Relaxed structures: R-3m B13C2(0001) on I4/mmm TiAl3(101)

4 cells of B13C2(0001) on 6 of TiAl3(101), with [1-100] along [10-1]; the film is strained by +1.4% and −4.2% in the plane and +0.8% along its normal. The learned potential PET-MAD placed the film on the substrate, for up to three pairs of terminations. DFT then relaxed up to 6 Å on each side of the interface, with the rest of the substrate held and the rest of the film rigid, and the same atoms of each slab alone.

The interface (72 Al, 156 B, 24 C and 24 Ti atoms), relaxed in r2SCAN+rVV10:
276
Lattice="0 9.3611 0 -11.4469 0 0 0 0 38.4" pbc="T T F"
Al -9.543 3.541 6.652
Al -5.727 3.541 6.652
Al -1.911 3.541 6.652
Al -7.635 8.221 6.652
Al -3.819 8.221 6.652
Al -0.004 8.221 6.652
Al -7.634 1.861 7.395
Al -3.818 1.861 7.395
Al -0.003 1.861 7.395
Al -9.542 6.541 7.395
Al -5.726 6.541 7.395
Al -1.911 6.541 7.395
Ti -9.541 0.008 8.232
Ti -5.726 0.008 8.232
Ti -1.91 0.008 8.232
Ti -7.633 4.689 8.232
Ti -3.818 4.689 8.232
Ti -0.002 4.689 8.232
Al -9.542 2.728 9.161
Al -5.726 2.728 9.161
Al -1.91 2.728 9.161
Al -7.634 7.408 9.161
Al -3.818 7.408 9.161
Al -0.003 7.408 9.161
Al -7.633 0.776 10.001
Al -3.817 0.776 10.001
Al -0.002 0.776 10.001
Al -9.541 5.457 10.001
Al -5.725 5.457 10.001
Al -1.909 5.457 10.001
Al -7.634 3.524 10.863
Al -3.818 3.524 10.863
Al -0.003 3.524 10.863
Al -9.542 8.204 10.863
Al -5.726 8.204 10.863
Al -1.91 8.204 10.863
Ti -9.539 1.57 11.727
Ti -5.723 1.57 11.727
Ti -1.908 1.57 11.727
Ti -7.631 6.251 11.727
Ti -3.816 6.251 11.727
Ti 0 6.251 11.727
Al -9.539 4.299 12.598
Al -5.723 4.299 12.598
Al -1.908 4.299 12.598
Al -7.631 8.98 12.598
Al -3.816 8.98 12.598
Al 0 8.98 12.598
Al -7.631 2.348 13.469
Al -3.816 2.348 13.469
Al 0 2.348 13.469
Al -9.539 7.028 13.469
Al -5.723 7.028 13.469
Al -1.908 7.028 13.469
Al -9.556 0.407 14.341
Al -5.718 0.401 14.333
Al -1.904 0.389 14.343
Al -7.636 5.081 14.333
Al -3.799 5.087 14.341
Al -0.004 5.069 14.343
Ti -9.559 3.14 15.209
Ti -1.888 3.116 15.204
Ti -5.695 3.159 15.217
Ti -7.659 7.84 15.216
Ti -3.796 7.821 15.21
Ti -0.02 7.797 15.204
Al -7.645 1.202 16.061
Al -3.794 1.173 16.072
Al -0.015 1.186 16.095
Al -9.561 5.854 16.071
Al -5.709 5.883 16.061
Al -1.894 5.867 16.096
Al -7.629 3.929 16.941
Al -5.726 8.61 16.943
Al -3.713 3.936 16.99
Al -0.002 3.9 17.013
Al -9.642 8.616 16.988
Al -1.907 8.581 17.015
Al -5.671 1.976 17.733
Al -7.684 6.657 17.73
Al -1.917 1.977 17.818
Al -11.437 6.657 17.818
Al -9.522 1.932 17.855
Al -3.833 6.613 17.858
Ti -7.694 0.082 18.574
Ti -5.662 4.762 18.576
Ti -9.487 4.644 18.823
Ti -3.869 9.323 18.828
Ti -1.778 4.617 19.075
Ti -0.126 9.297 19.074
Al -11.395 2.531 19.516
Al -7.465 2.85 19.482
Al -1.959 7.21 19.518
Al -5.897 7.534 19.487
Al -3.826 2.875 19.63
Al -9.525 7.557 19.63
B -8.996 1.029 20.577
B -7.259 1.043 20.588
B -3.188 1.096 20.614
B -1.408 1.129 20.614
B -5.248 4.205 20.644
B -11.055 4.291 20.573
B -6.085 5.725 20.589
B -4.348 5.712 20.578
B -10.158 5.777 20.614
B -0.492 5.809 20.614
B -8.096 8.883 20.644
B -2.292 8.972 20.573
C -2.43 3.73 21.131
C -10.916 8.41 21.13
C -8.153 3.744 21.159
C -5.192 8.424 21.159
B -8.139 2.224 21.596
B -2.342 2.234 21.599
B -9.511 4.441 21.557
B -6.759 4.426 21.585
B -3.764 4.416 21.624
B -1.073 4.453 21.562
B -11.004 6.914 21.599
B -5.206 6.904 21.597
B -9.581 9.095 21.624
B -6.586 9.107 21.586
B -3.834 9.122 21.558
B -0.826 9.133 21.562
B -9.576 1.385 22.211
B -6.637 1.379 22.206
B -3.813 1.381 22.233
B -10.992 3.645 22.213
B -9.533 6.062 22.232
B -6.708 6.059 22.207
B -3.769 6.067 22.212
B -2.353 8.326 22.213
B -0.888 1.403 22.265
B -5.263 3.609 22.267
B -1.01 6.084 22.265
B -8.082 8.289 22.267
C -10.947 2.108 22.534
C -5.232 2.062 22.53
C -8.114 6.742 22.53
C -2.398 6.789 22.535
B -9.016 0.056 23.302
B -7.18 0.067 23.295
B -3.269 0.067 23.293
B -1.436 0.065 23.303
B -8.095 1.612 23.276
B -2.363 1.623 23.288
B -10.076 4.747 23.292
B -6.165 4.748 23.295
B -4.329 4.738 23.302
B -0.463 4.745 23.303
B -10.983 6.303 23.287
B -5.25 6.293 23.277
B -10.944 2.142 23.981
B -5.24 2.092 23.979
B -8.106 6.771 23.979
B -2.401 6.823 23.981
B -8.104 2.693 24.606
B -2.38 2.695 24.613
B -9.024 4.228 24.599
B -7.202 4.23 24.607
B -3.29 4.234 24.61
B -1.476 4.23 24.609
B -10.966 7.376 24.613
B -5.241 7.374 24.606
B -10.055 8.914 24.611
B -6.143 8.912 24.606
B -4.321 8.908 24.6
B -0.422 8.911 24.608
C -10.966 2.212 25.396
C -5.242 2.212 25.396
C -8.104 6.893 25.396
C -2.38 6.893 25.396
B -10.965 0.665 25.688
B -5.242 0.665 25.688
B -9.559 2.911 25.68
B -6.649 2.908 25.681
B -3.836 2.911 25.68
B -0.926 2.908 25.681
B -8.103 5.345 25.688
B -2.38 5.345 25.688
B -9.511 7.588 25.681
B -6.697 7.592 25.68
B -3.788 7.588 25.681
B -0.974 7.592 25.68
B -8.104 2.098 26.28
B -2.381 2.098 26.28
B -9.558 4.536 26.29
B -6.649 4.535 26.291
B -3.835 4.536 26.29
B -0.926 4.535 26.291
B -10.966 6.779 26.28
B -5.242 6.779 26.28
B -9.511 9.216 26.291
B -6.697 9.217 26.29
B -3.788 9.216 26.291
B -0.973 9.217 26.29
C -8.104 0.551 26.574
C -2.38 0.551 26.574
C -10.965 5.232 26.574
C -5.242 5.232 26.574
B -10.966 0.048 27.353
B -5.242 0.048 27.353
B -9.018 3.206 27.363
B -7.189 3.21 27.367
B -3.295 3.206 27.363
B -1.465 3.21 27.367
B -8.104 4.728 27.353
B -2.381 4.728 27.353
B -10.051 7.891 27.367
B -6.156 7.886 27.363
B -4.327 7.891 27.367
B -0.433 7.886 27.363
B -8.103 0.54 27.997
B -2.379 0.54 27.997
B -10.965 5.22 27.997
B -5.241 5.22 27.997
B -10.966 1.163 28.64
B -5.243 1.163 28.64
B -8.104 5.843 28.64
B -2.381 5.843 28.64
B -10.03 2.674 28.719
B -6.179 2.675 28.721
B -4.307 2.674 28.719
B -0.455 2.675 28.721
B -9.04 7.356 28.721
B -7.169 7.354 28.719
B -3.317 7.356 28.721
B -1.445 7.354 28.719
C -8.103 0.573 29.44
C -2.38 0.573 29.44
C -10.965 5.254 29.44
C -5.242 5.254 29.44
B -9.467 1.322 29.704
B -6.74 1.323 29.706
B -3.744 1.322 29.704
B -1.017 1.323 29.706
B -9.602 6.004 29.706
B -6.606 6.003 29.704
B -3.879 6.004 29.706
B -0.882 6.003 29.704
B -10.967 3.741 29.837
B -5.243 3.741 29.837
B -8.105 8.422 29.837
B -2.381 8.422 29.837
B -10.965 0.442 30.136
B -5.242 0.442 30.136
B -8.103 5.123 30.136
B -2.38 5.123 30.136
B -9.444 2.893 30.486
B -6.763 2.894 30.487
B -3.72 2.893 30.486
B -1.04 2.894 30.487
B -9.625 7.574 30.487
B -6.582 7.573 30.486
B -3.901 7.574 30.487
B -0.858 7.573 30.486
C -8.104 3.674 30.846
C -2.381 3.674 30.846
C -10.966 8.354 30.846
C -5.243 8.354 30.846
B -10.963 2.913 31.302
B -5.24 2.913 31.302
B -8.101 7.594 31.302
B -2.378 7.594 31.302
B -10.101 1.494 31.381
B -6.108 1.494 31.38
B -4.377 1.494 31.381
B -0.385 1.494 31.38
B -8.97 6.175 31.38
B -7.239 6.175 31.381
B -3.247 6.175 31.38
B -1.515 6.175 31.381
B -10.966 0.145 31.85
B -5.243 0.145 31.85
B -8.105 4.826 31.85
B -2.381 4.826 31.85

The strained slab of R-3m B13C2(0001) alone (156 B and 24 C atoms), relaxed in r2SCAN+rVV10:
180
Lattice="0 9.3611 0 -11.4469 0 0 0 0 25.6" pbc="T T F"
B -8.905 1.052 7.213
B -7.295 1.052 7.213
B -3.182 1.053 7.213
B -1.571 1.053 7.213
B -10.962 4.339 7.212
B -5.238 4.34 7.212
B -10.156 5.733 7.213
B -6.043 5.733 7.213
B -4.433 5.733 7.213
B -0.32 5.733 7.213
B -8.1 9.02 7.212
B -2.377 9.02 7.212
C -8.1 3.751 7.999
C -2.376 3.751 7.999
C -10.962 8.431 7.999
C -5.238 8.431 7.999
B -8.1 2.249 8.135
B -2.376 2.249 8.135
B -9.474 4.439 8.123
B -6.726 4.439 8.123
B -3.751 4.439 8.123
B -1.002 4.439 8.123
B -10.962 6.93 8.135
B -5.238 6.93 8.135
B -9.588 9.12 8.123
B -6.612 9.12 8.123
B -3.864 9.12 8.123
B -0.889 9.12 8.123
B -9.584 1.41 8.761
B -6.615 1.41 8.761
B -3.861 1.41 8.761
B -0.892 1.41 8.761
B -10.961 3.606 8.771
B -5.238 3.606 8.771
B -9.477 6.091 8.761
B -6.723 6.091 8.761
B -3.754 6.091 8.761
B -0.999 6.091 8.761
B -8.1 8.287 8.771
B -2.376 8.287 8.771
C -10.961 2.091 9.095
C -5.238 2.091 9.095
C -8.1 6.771 9.095
C -2.376 6.771 9.095
B -9.031 0.067 9.825
B -7.169 0.067 9.824
B -3.307 0.067 9.825
B -1.445 0.067 9.824
B -8.1 1.63 9.82
B -2.376 1.63 9.82
B -10.03 4.748 9.824
B -6.169 4.747 9.825
B -4.307 4.748 9.824
B -0.445 4.747 9.825
B -10.961 6.311 9.82
B -5.238 6.311 9.82
B -10.962 2.122 10.542
B -5.239 2.122 10.542
B -8.1 6.802 10.542
B -2.377 6.802 10.542
B -8.1 2.7 11.164
B -2.377 2.7 11.164
B -9.013 4.242 11.158
B -7.186 4.24 11.159
B -3.29 4.242 11.158
B -1.463 4.24 11.159
B -10.962 7.38 11.164
B -5.238 7.38 11.164
B -10.048 8.921 11.159
B -6.151 8.922 11.158
B -4.324 8.921 11.159
B -0.428 8.922 11.158
C -10.962 2.221 11.951
C -5.238 2.221 11.951
C -8.1 6.901 11.951
C -2.377 6.901 11.951
B -10.961 0.673 12.242
B -5.238 0.673 12.242
B -9.556 2.92 12.234
B -6.646 2.916 12.236
B -3.832 2.92 12.234
B -0.922 2.916 12.236
B -8.1 5.354 12.242
B -2.376 5.354 12.242
B -9.507 7.597 12.236
B -6.694 7.6 12.234
B -3.784 7.597 12.236
B -0.97 7.6 12.234
B -8.1 2.107 12.835
B -2.377 2.107 12.835
B -9.555 4.545 12.844
B -6.646 4.543 12.846
B -3.831 4.545 12.844
B -0.922 4.543 12.846
B -10.962 6.787 12.835
B -5.239 6.787 12.835
B -9.508 9.224 12.846
B -6.693 9.225 12.844
B -3.784 9.224 12.846
B -0.969 9.225 12.844
C -8.1 0.56 13.129
C -2.377 0.56 13.129
C -10.962 5.24 13.129
C -5.238 5.24 13.129
B -10.962 0.056 13.907
B -5.239 0.056 13.907
B -9.014 3.215 13.918
B -7.185 3.219 13.921
B -3.291 3.215 13.918
B -1.462 3.219 13.921
B -8.101 4.737 13.907
B -2.377 4.737 13.907
B -10.047 7.899 13.921
B -6.153 7.895 13.918
B -4.324 7.899 13.921
B -0.429 7.895 13.918
B -8.099 0.548 14.552
B -2.376 0.548 14.552
B -10.961 5.229 14.552
B -5.237 5.229 14.552
B -10.962 1.171 15.194
B -5.239 1.171 15.194
B -8.101 5.852 15.194
B -2.377 5.852 15.194
B -10.027 2.682 15.273
B -6.175 2.684 15.276
B -4.303 2.682 15.273
B -0.452 2.684 15.276
B -9.037 7.364 15.276
B -7.165 7.363 15.273
B -3.313 7.364 15.276
B -1.442 7.363 15.273
C -8.1 0.582 15.995
C -2.376 0.582 15.995
C -10.961 5.262 15.995
C -5.238 5.262 15.995
B -9.464 1.331 16.258
B -6.737 1.332 16.26
B -3.74 1.331 16.258
B -1.013 1.332 16.26
B -9.599 6.012 16.26
B -6.602 6.011 16.258
B -3.875 6.012 16.26
B -0.878 6.011 16.258
B -10.963 3.75 16.391
B -5.239 3.75 16.391
B -8.101 8.43 16.391
B -2.378 8.43 16.391
B -10.961 0.451 16.69
B -5.238 0.451 16.69
B -8.1 5.131 16.69
B -2.376 5.131 16.69
B -9.44 2.901 17.041
B -6.759 2.902 17.042
B -3.716 2.901 17.041
B -1.036 2.902 17.042
B -9.621 7.583 17.042
B -6.578 7.582 17.041
B -3.898 7.583 17.042
B -0.855 7.582 17.041
C -8.101 3.682 17.401
C -2.377 3.682 17.401
C -10.963 8.363 17.401
C -5.239 8.363 17.401
B -10.097 1.503 17.935
B -6.105 1.503 17.935
B -4.373 1.503 17.935
B -0.381 1.503 17.935
B -10.959 2.922 17.857
B -5.236 2.922 17.857
B -8.966 6.183 17.935
B -7.235 6.183 17.935
B -3.243 6.183 17.935
B -1.512 6.183 17.935
B -8.098 7.603 17.857
B -2.374 7.603 17.857
B -10.963 0.154 18.405
B -5.239 0.154 18.405
B -8.101 4.834 18.405
B -2.377 4.834 18.405

The interface (72 Al, 156 B, 24 C and 24 Ti atoms), relaxed in r2SCAN+rVV10:
276
Lattice="0 9.3611 0 -11.4469 0 0 0 0 38.4" pbc="T T F"
Al -9.543 3.541 6.667
Al -5.727 3.541 6.667
Al -1.911 3.541 6.667
Al -7.635 8.221 6.667
Al -3.819 8.221 6.667
Al -0.004 8.221 6.667
Al -7.634 1.861 7.41
Al -3.818 1.861 7.41
Al -0.003 1.861 7.41
Al -9.542 6.541 7.41
Al -5.726 6.541 7.41
Al -1.911 6.541 7.41
Ti -9.541 0.008 8.246
Ti -5.726 0.008 8.246
Ti -1.91 0.008 8.246
Ti -7.633 4.689 8.246
Ti -3.818 4.689 8.246
Ti -0.002 4.689 8.246
Al -9.542 2.728 9.176
Al -5.726 2.728 9.176
Al -1.91 2.728 9.176
Al -7.634 7.408 9.176
Al -3.818 7.408 9.176
Al -0.003 7.408 9.176
Al -7.633 0.776 10.016
Al -3.817 0.776 10.016
Al -0.002 0.776 10.016
Al -9.541 5.457 10.016
Al -5.725 5.457 10.016
Al -1.909 5.457 10.016
Al -7.634 3.524 10.878
Al -3.818 3.524 10.878
Al -0.003 3.524 10.878
Al -9.542 8.204 10.878
Al -5.726 8.204 10.878
Al -1.91 8.204 10.878
Ti -9.539 1.57 11.742
Ti -5.723 1.57 11.742
Ti -1.908 1.57 11.742
Ti -7.631 6.251 11.742
Ti -3.816 6.251 11.742
Ti 0 6.251 11.742
Al -9.539 4.299 12.613
Al -5.723 4.299 12.613
Al -1.908 4.299 12.613
Al -7.631 8.98 12.613
Al -3.816 8.98 12.613
Al 0 8.98 12.613
Al -7.631 2.348 13.484
Al -3.816 2.348 13.484
Al 0 2.348 13.484
Al -9.539 7.028 13.484
Al -5.723 7.028 13.484
Al -1.908 7.028 13.484
Al -9.525 0.413 14.346
Al -0.013 5.093 14.345
Al -5.714 0.4 14.362
Al -1.945 0.4 14.363
Al -7.595 5.08 14.362
Al -3.827 5.079 14.361
Ti -9.526 3.143 15.194
Ti -1.96 3.127 15.218
Ti -7.58 7.808 15.22
Ti -0.012 7.824 15.191
Ti -5.708 3.132 15.259
Ti -3.833 7.812 15.257
Al -7.589 1.18 16.109
Al -0.029 1.171 16.053
Al -9.508 5.852 16.052
Al -1.951 5.86 16.104
Al -3.861 1.179 16.166
Al -5.681 5.859 16.164
Al -0.054 3.872 16.859
Al -9.486 8.555 16.863
Al -7.642 3.9 16.998
Al -1.898 8.58 16.99
Al -3.82 3.908 17.108
Al -5.719 8.589 17.11
Al -9.584 1.969 17.707
Al -11.404 6.651 17.696
Al -1.926 1.968 17.831
Al -7.61 6.65 17.836
Al -5.786 1.96 17.986
Al -3.758 6.643 17.971
Ti -9.757 4.607 18.617
Ti -11.241 9.284 18.622
Ti -7.843 0.024 18.762
Ti -1.693 4.703 18.756
Ti -5.816 4.665 18.884
Ti -3.714 9.345 18.88
Al -0.067 2.64 19.53
Al -9.479 7.315 19.524
Al -7.956 2.806 19.626
Al -1.589 7.461 19.611
Al -3.806 2.889 19.775
Al -5.721 7.576 19.781
B -11.417 0.756 20.542
B -6.986 0.959 20.538
B -9.528 5.429 20.534
B -2.508 5.628 20.551
B -11.056 4.379 20.913
B -9.892 9.061 20.907
B -3.384 1.06 20.979
B -7.008 4.227 20.996
B -5.245 4.178 21.038
B -6.116 5.741 20.983
B -4.256 8.858 21.036
B -2.485 8.911 20.989
B -8.852 1.15 21.071
B -1.445 4.274 21.068
B -0.645 5.826 21.075
B -8.052 8.957 21.065
C -6.186 1.537 21.722
C -0.433 1.603 21.688
C -3.312 6.217 21.728
C -9.064 6.278 21.682
B -1.871 0.876 22.014
B -0.46 3.125 22.035
B -7.627 5.556 22.017
B -9.039 7.803 22.03
B -4.809 0.846 22.06
B -10.476 0.927 22.132
B -6.179 3.059 22.059
B -4.689 5.526 22.061
B -10.468 5.607 22.132
B -3.317 7.74 22.056
B -7.532 0.881 22.252
B -1.966 5.562 22.258
B -1.863 8.617 22.648
B -9.02 1.723 22.732
B -3.332 1.67 22.659
B -10.468 3.944 22.674
B -7.634 3.935 22.651
B -4.717 3.897 22.689
B -1.906 3.89 22.738
B -6.166 6.35 22.662
B -0.476 6.403 22.733
B -10.476 8.623 22.672
B -7.591 8.57 22.733
B -4.78 8.578 22.687
C -3.318 3.201 22.997
C -9.052 3.27 22.98
C -6.179 7.882 22.996
C -0.445 7.952 22.979
B -4.237 0.557 23.747
B -2.398 0.566 23.73
B -6.185 3.689 23.731
B -0.451 3.686 23.745
B -7.098 5.246 23.732
B -5.26 5.237 23.748
B -9.045 8.365 23.742
B -3.312 8.371 23.73
B -8.139 0.548 23.835
B -9.953 0.565 23.783
B -10.99 5.246 23.784
B -1.357 5.23 23.839
B -3.33 3.146 24.439
B -9.039 3.245 24.44
B -6.168 7.827 24.439
B -0.458 7.927 24.439
B -10.996 1.073 25.07
B -7.09 1.068 25.09
B -5.267 1.07 25.063
B -1.371 1.072 25.055
B -6.186 2.604 25.061
B -0.448 2.599 25.061
B -9.947 5.753 25.07
B -8.125 5.753 25.057
B -4.229 5.75 25.062
B -2.407 5.75 25.092
B -9.049 7.279 25.061
B -3.312 7.285 25.061
C -9.041 3.09 25.855
C -3.318 3.09 25.855
C -6.18 7.771 25.855
C -0.456 7.771 25.855
B -10.449 2.395 26.14
B -7.635 2.392 26.139
B -4.725 2.395 26.14
B -1.912 2.392 26.139
B -9.041 4.638 26.147
B -3.317 4.638 26.147
B -10.497 7.072 26.139
B -7.587 7.076 26.14
B -4.773 7.072 26.139
B -1.864 7.076 26.14
B -6.179 9.319 26.147
B -0.456 9.319 26.147
B -7.634 0.767 26.749
B -1.911 0.767 26.749
B -6.18 3.205 26.739
B -0.457 3.205 26.739
B -10.496 5.447 26.749
B -4.772 5.447 26.749
B -9.042 7.885 26.739
B -3.318 7.885 26.739
B -10.449 0.768 26.75
B -4.725 0.768 26.75
B -7.587 5.449 26.75
B -1.864 5.449 26.75
C -9.041 0.071 27.033
C -3.318 0.071 27.033
C -6.18 4.751 27.033
C -0.456 4.751 27.033
B -6.18 0.533 27.846
B -0.457 0.533 27.846
B -10.982 2.084 27.84
B -7.099 2.086 27.837
B -5.259 2.084 27.84
B -1.376 2.086 27.837
B -9.042 5.213 27.846
B -3.318 5.213 27.846
B -9.961 6.767 27.837
B -8.121 6.765 27.84
B -4.237 6.767 27.837
B -2.397 6.765 27.84
B -6.18 4.278 28.389
B -0.456 4.278 28.389
B -9.041 8.958 28.389
B -3.318 8.958 28.389
B -9.946 2.537 29.156
B -8.139 2.537 29.155
B -4.223 2.537 29.156
B -2.415 2.537 29.155
B -9.042 4.107 29.2
B -3.319 4.107 29.2
B -11.001 7.217 29.155
B -7.085 7.217 29.156
B -5.277 7.217 29.155
B -1.361 7.217 29.156
B -6.181 8.787 29.2
B -0.457 8.787 29.2
C -6.179 4.469 29.845
C -0.456 4.469 29.845
C -9.041 9.15 29.845
C -3.318 9.15 29.845
B -9.043 1.322 30.133
B -3.32 1.322 30.133
B -6.181 6.003 30.133
B -0.458 6.003 30.133
B -10.532 3.827 30.257
B -7.552 3.83 30.255
B -4.809 3.827 30.257
B -1.828 3.83 30.255
B -10.413 8.51 30.255
B -7.67 8.507 30.257
B -4.69 8.51 30.255
B -1.947 8.507 30.257
B -10.537 2.16 30.82
B -7.543 2.161 30.821
B -4.814 2.16 30.82
B -1.82 2.161 30.821
B -10.405 6.841 30.821
B -7.675 6.84 30.82
B -4.682 6.841 30.821
B -1.952 6.84 30.82
B -9.041 4.659 30.916
B -3.318 4.659 30.916
B -6.179 9.34 30.916
B -0.456 9.34 30.916
C -6.18 1.474 30.965
C -0.457 1.474 30.965
C -9.042 6.155 30.965
C -3.318 6.155 30.965
B -9.04 2.013 31.71
B -3.316 2.013 31.71
B -6.178 6.694 31.71
B -0.455 6.694 31.71
B -9.856 3.42 31.789
B -8.225 3.421 31.789
B -4.133 3.42 31.789
B -2.501 3.421 31.789
B -11.086 8.102 31.789
B -6.995 8.1 31.789
B -5.363 8.102 31.789
B -1.271 8.1 31.789

The strained slab of R-3m B13C2(0001) alone (156 B and 24 C atoms), relaxed in r2SCAN+rVV10:
180
Lattice="0 9.3611 0 -11.4469 0 0 0 0 25.6" pbc="T T F"
B -6.182 2.649 7.186
B -0.459 2.649 7.186
B -9.044 7.33 7.186
B -3.321 7.33 7.186
B -11.037 4.03 7.665
B -7.052 4.03 7.666
B -5.313 4.031 7.665
B -1.328 4.03 7.666
B -9.914 8.711 7.666
B -8.175 8.711 7.665
B -4.19 8.711 7.666
B -2.452 8.711 7.665
B -9.044 0.766 7.761
B -3.321 0.765 7.761
B -6.183 5.446 7.761
B -0.459 5.446 7.761
C -6.183 1.494 8.176
C -0.459 1.494 8.176
C -9.044 6.175 8.176
C -3.321 6.175 8.176
B -10.562 0.749 8.566
B -7.526 0.748 8.566
B -4.839 0.749 8.566
B -1.803 0.748 8.566
B -10.388 5.429 8.566
B -7.701 5.429 8.566
B -4.664 5.429 8.566
B -1.977 5.429 8.566
B -6.183 2.966 8.873
B -0.459 2.965 8.873
B -9.045 7.646 8.873
B -3.321 7.646 8.873
B -9.044 1.583 9.231
B -3.321 1.582 9.231
B -6.183 6.263 9.231
B -0.459 6.263 9.231
B -10.409 3.836 9.331
B -7.68 3.836 9.331
B -4.685 3.836 9.331
B -1.957 3.836 9.331
B -10.542 8.517 9.331
B -7.547 8.516 9.331
B -4.818 8.516 9.331
B -1.823 8.516 9.331
C -9.044 3.096 9.611
C -3.321 3.096 9.611
C -6.183 7.777 9.611
C -0.459 7.777 9.611
B -9.972 0.494 10.338
B -8.116 0.494 10.338
B -4.249 0.494 10.338
B -2.393 0.494 10.338
B -10.978 5.174 10.338
B -7.11 5.175 10.338
B -5.255 5.175 10.338
B -1.387 5.175 10.338
B -6.183 3.655 10.405
B -0.459 3.655 10.405
B -9.044 8.335 10.405
B -3.321 8.335 10.405
B -9.045 3.041 11.054
B -3.321 3.04 11.054
B -6.183 7.721 11.054
B -0.46 7.721 11.054
B -11.002 1.01 11.678
B -7.086 1.009 11.677
B -5.279 1.01 11.678
B -1.362 1.009 11.677
B -6.183 2.542 11.695
B -0.459 2.542 11.695
B -9.947 5.689 11.677
B -8.141 5.69 11.678
B -4.224 5.689 11.677
B -2.417 5.69 11.678
B -9.045 7.222 11.695
B -3.321 7.222 11.695
C -9.045 3.023 12.471
C -3.321 3.023 12.471
C -6.183 7.704 12.471
C -0.459 7.704 12.471
B -10.452 2.328 12.756
B -7.638 2.324 12.755
B -4.728 2.328 12.756
B -1.915 2.324 12.755
B -9.044 4.571 12.763
B -3.321 4.571 12.763
B -10.5 7.005 12.755
B -7.59 7.008 12.756
B -4.777 7.005 12.755
B -1.867 7.008 12.756
B -6.182 9.251 12.763
B -0.459 9.251 12.763
B -10.452 0.7 13.367
B -7.637 0.699 13.365
B -4.729 0.7 13.367
B -1.914 0.699 13.365
B -6.183 3.137 13.355
B -0.46 3.137 13.355
B -10.499 5.38 13.365
B -7.59 5.381 13.367
B -4.776 5.38 13.365
B -1.867 5.381 13.367
B -9.045 7.818 13.355
B -3.321 7.818 13.355
C -9.044 0.004 13.649
C -3.321 0.004 13.649
C -6.183 4.684 13.649
C -0.459 4.684 13.649
B -6.183 0.465 14.462
B -0.46 0.465 14.462
B -10.986 2.017 14.456
B -7.102 2.019 14.453
B -5.262 2.017 14.456
B -1.379 2.019 14.453
B -9.045 5.146 14.462
B -3.321 5.146 14.462
B -9.964 6.699 14.453
B -8.124 6.697 14.456
B -4.241 6.699 14.453
B -2.4 6.697 14.456
B -6.183 4.21 15.005
B -0.459 4.21 15.005
B -9.044 8.891 15.005
B -3.321 8.891 15.005
B -9.949 2.469 15.773
B -8.142 2.469 15.771
B -4.226 2.469 15.773
B -2.418 2.469 15.771
B -9.046 4.04 15.816
B -3.322 4.04 15.816
B -7.088 7.15 15.773
B -1.364 7.15 15.773
B -11.004 7.15 15.771
B -5.28 7.15 15.771
B -6.184 8.72 15.816
B -0.46 8.72 15.816
C -6.182 4.402 16.461
C -0.459 4.402 16.461
C -9.044 9.082 16.461
C -3.321 9.082 16.461
B -9.046 1.255 16.749
B -3.323 1.255 16.749
B -6.184 5.935 16.749
B -0.461 5.935 16.749
B -10.535 3.759 16.873
B -7.555 3.762 16.872
B -4.812 3.759 16.873
B -1.831 3.762 16.872
B -10.416 8.443 16.872
B -7.673 8.44 16.873
B -4.693 8.443 16.872
B -1.95 8.44 16.873
B -10.54 2.092 17.436
B -7.547 2.094 17.437
B -4.817 2.092 17.436
B -1.823 2.094 17.437
B -10.408 6.774 17.437
B -7.678 6.773 17.436
B -4.685 6.774 17.437
B -1.955 6.773 17.436
B -9.044 4.592 17.532
B -3.321 4.592 17.532
B -6.183 9.272 17.532
B -0.459 9.272 17.532
C -6.183 1.407 17.581
C -0.46 1.407 17.581
C -9.045 6.087 17.581
C -3.322 6.087 17.581
B -9.043 1.946 18.326
B -3.319 1.946 18.326
B -6.181 6.626 18.326
B -0.458 6.626 18.326
B -9.859 3.352 18.405
B -8.228 3.354 18.405
B -4.136 3.352 18.405
B -2.504 3.354 18.405
B -11.089 8.034 18.405
B -6.998 8.033 18.405
B -5.366 8.034 18.405
B -1.274 8.033 18.405
